Relaxed point defects in Hf4TaN4 (I4/m)

Each is one defect in a periodic cell, named by the atoms that it adds and removes. Nearby atoms may have rearranged, and its site needn't be the most stable one. Unless it was free, the lattice is the bulk crystal's, which may come from another functional.

Cr in place of one Hf atom (CrHf31N32Ta8, net moment 2.4 μB), relaxed in r2SCAN:
72
Lattice="-7.0222 7.0222 0 7.0222 0 9.1239 14.0445 14.0445 18.2479" pbc="T T T"
N -1.39 4.2 2.277
Hf -4.929 7.73 2.265
Hf 1.423 2.819 4.57
N 0.696 4.909 4.559
N -2.109 6.335 4.561
Hf -2.813 8.44 4.561
N 4.206 1.399 6.845
Hf 0.697 4.934 6.845
N 2.825 5.631 6.846
N -1.39 11.223 6.849
Ta 3.523 3.512 6.855
Hf 2.093 7.73 6.862
Hf -0.681 9.122 6.868
Ta 7.022 0.005 9.125
N 6.365 2.109 9.125
Hf 5.629 4.191 9.125
Hf 2.827 5.602 9.125
N 4.911 6.348 9.125
N 2.091 7.761 9.125
Hf 4.176 8.456 9.125
Cr 1.385 9.823 9.125
N 0.723 11.855 9.125
N 8.445 2.833 11.337
Hf 7.718 4.921 11.384
Hf 4.929 6.331 11.399
N 4.195 8.424 11.394
Hf 6.327 9.121 11.407
Ta 3.499 10.529 11.389
N 5.628 11.225 11.407
N 2.821 12.64 11.393
Hf 2.095 14.735 11.402
Hf 9.843 5.613 13.684
Ta 7.032 7.034 13.692
N 9.143 7.719 13.689
N 6.342 9.143 13.694
Hf 8.446 9.841 13.68
Hf 5.618 11.23 13.691
N 7.718 11.931 13.691
N 4.914 13.357 13.689
Hf 4.209 15.462 13.689
Hf 11.951 6.331 15.975
N 11.217 8.424 15.981
N 8.445 9.855 16.037
Ta 10.521 10.529 15.986
Hf 7.718 11.943 15.99
N 9.843 12.64 15.981
Hf 9.117 14.734 15.973
Hf 6.327 16.143 15.967
N 5.628 18.247 15.967
Ta 14.035 7.044 18.249
N 13.355 9.132 18.249
Hf 12.635 11.226 18.249
Hf 9.826 12.604 18.249
N 11.929 13.358 18.249
N 9.138 14.722 18.249
Hf 11.216 15.455 18.249
Hf 8.441 16.868 18.249
N 7.72 18.966 18.249
N 15.445 9.849 20.536
Hf 14.742 11.956 20.529
Hf 11.95 13.353 20.526
N 11.228 15.443 20.53
Hf 13.364 16.144 20.507
Ta 10.545 17.557 20.52
N 9.847 19.676 20.528
Hf 16.865 12.635 22.815
Ta 14.055 14.056 22.806
N 16.165 14.741 22.809
N 13.364 16.165 22.805
Hf 12.64 18.253 22.807
Hf 18.973 13.353 25.096
N 15.445 16.871 25.086

Cr in place of one Ta atom (CrHf32N32Ta7, net moment 2.3 μB), relaxed in r2SCAN:
72
Lattice="-7.0222 7.0222 0 7.0222 0 9.1239 14.0445 14.0445 18.2479" pbc="T T T"
N -1.385 4.205 2.29
Hf -4.909 7.727 2.27
Hf 1.417 2.818 4.559
N 0.693 4.911 4.564
N -2.11 6.335 4.564
Ta 0.003 7.024 4.603
Hf -2.813 8.438 4.568
N 4.212 1.391 6.849
N 2.817 5.635 6.849
N -1.385 11.227 6.836
Ta 3.515 3.513 6.865
Hf 0.706 4.915 6.857
Hf 2.113 7.727 6.857
Hf -0.699 9.134 6.857
N 6.36 2.06 9.125
Hf 5.609 4.214 9.125
Hf 2.811 5.599 9.125
N 4.908 6.336 9.125
Cr 0.003 7.024 9.125
N 2.062 7.689 9.125
Hf 4.216 8.441 9.125
Hf 1.429 9.831 9.125
N 0.692 11.929 9.125
N 8.415 2.815 11.401
Hf 7.728 4.923 11.404
Hf 4.925 6.322 11.404
N 4.207 8.413 11.414
Hf 6.324 9.125 11.404
Ta 3.515 10.535 11.386
N 5.636 11.233 11.401
N 2.822 12.658 11.414
Hf 2.104 14.749 11.404
Hf 9.842 5.61 13.691
N 9.139 7.714 13.688
N 6.336 9.137 13.688
Hf 8.439 9.841 13.692
Hf 5.612 11.23 13.683
N 7.715 11.933 13.686
N 4.913 13.357 13.686
Hf 4.209 15.46 13.683
Hf 11.947 6.322 15.97
N 11.229 8.413 15.96
N 8.415 9.837 15.973
Ta 10.537 10.535 15.989
Hf 7.728 11.945 15.97
N 9.845 12.658 15.96
Hf 9.127 14.749 15.97
Hf 6.324 16.147 15.97
N 5.636 18.255 15.973
N 13.36 9.142 18.249
Hf 12.622 11.239 18.249
Hf 9.836 12.63 18.249
N 11.99 13.381 18.249
Ta 7.026 14.046 18.249
N 9.143 14.734 18.249
Hf 11.241 15.472 18.249
Hf 8.442 16.856 18.249
N 7.691 19.01 18.249
N 15.437 9.843 20.538
Hf 14.751 11.937 20.518
Hf 11.938 13.343 20.518
N 11.235 15.436 20.525
Hf 13.345 16.156 20.518
Ta 10.537 17.558 20.51
N 9.839 19.679 20.525
Hf 16.865 12.633 22.807
Ta 14.048 14.046 22.771
N 16.161 14.736 22.81
N 13.358 16.159 22.81
Hf 12.634 18.252 22.815
Hf 18.961 13.343 25.105
N 15.437 16.865 25.084

Cr in place of one N atom (CrHf32N31Ta8), relaxed in r2SCAN:
72
Lattice="-7.0222 7.0222 0 7.0222 0 9.1239 14.0445 14.0445 18.2479" pbc="T T T"
N -1.427 4.201 2.296
Hf -4.945 7.708 2.291
Hf 1.412 2.774 4.597
N 0.692 4.879 4.603
N -2.112 6.319 4.556
Ta 0.008 6.999 4.562
Hf -2.833 8.42 4.579
N 4.178 1.371 6.85
Hf 0.713 4.903 6.843
Hf 2.078 7.708 6.832
Hf -0.697 9.133 6.843
N -1.427 11.223 6.828
Ta 3.493 3.467 6.866
N 2.83 5.607 6.851
N 6.309 2.114 9.124
Hf 5.689 4.247 9.124
Hf 2.795 5.603 9.124
N 4.791 6.347 9.124
Ta 0.032 7.056 9.124
Ta 6.657 7.272 9.124
N 2.1 7.708 9.124
Hf 4.123 8.519 9.124
Hf 1.386 9.849 9.124
Cr 0.979 12.609 9.124
Hf 2.041 14.657 11.332
N 8.438 2.788 11.447
Hf 4.914 6.333 11.413
N 4.161 8.425 11.427
Hf 6.298 9.138 11.431
Ta 3.516 10.517 11.447
N 5.634 11.234 11.416
Hf 7.746 4.847 11.497
N 2.904 12.615 11.467
N 7.714 11.901 13.645
Hf 9.838 5.595 13.705
N 9.135 7.688 13.666
N 6.326 9.114 13.688
Hf 8.434 9.796 13.651
Hf 5.611 11.211 13.687
N 4.911 13.341 13.692
Ta 7.03 14.021 13.686
Hf 4.19 15.443 13.669
N 11.183 8.425 15.945
N 8.438 9.811 15.925
Ta 10.538 10.517 15.925
Hf 7.746 11.87 15.874
N 9.926 12.615 15.905
Hf 6.298 16.161 15.941
Hf 11.936 6.333 15.959
Hf 9.063 14.657 16.04
N 5.634 18.256 15.956
N 13.296 9.296 18.248
Hf 12.7 11.279 18.248
Hf 10.141 12.453 18.248
N 12.06 13.436 18.248
N 9.086 14.574 18.248
Hf 11.215 15.467 18.248
Hf 8.426 16.84 18.248
N 7.727 18.967 18.248
N 15.431 9.814 20.527
Hf 14.757 11.925 20.529
N 11.2 15.415 20.522
Hf 13.347 16.156 20.529
Ta 10.515 17.511 20.506
N 9.852 19.652 20.521
Hf 11.96 13.359 20.563
Hf 16.861 12.617 22.79
N 16.158 14.71 22.83
N 13.349 16.136 22.808
Hf 12.633 18.233 22.809
Hf 18.982 13.359 25.057
N 15.431 16.837 25.093
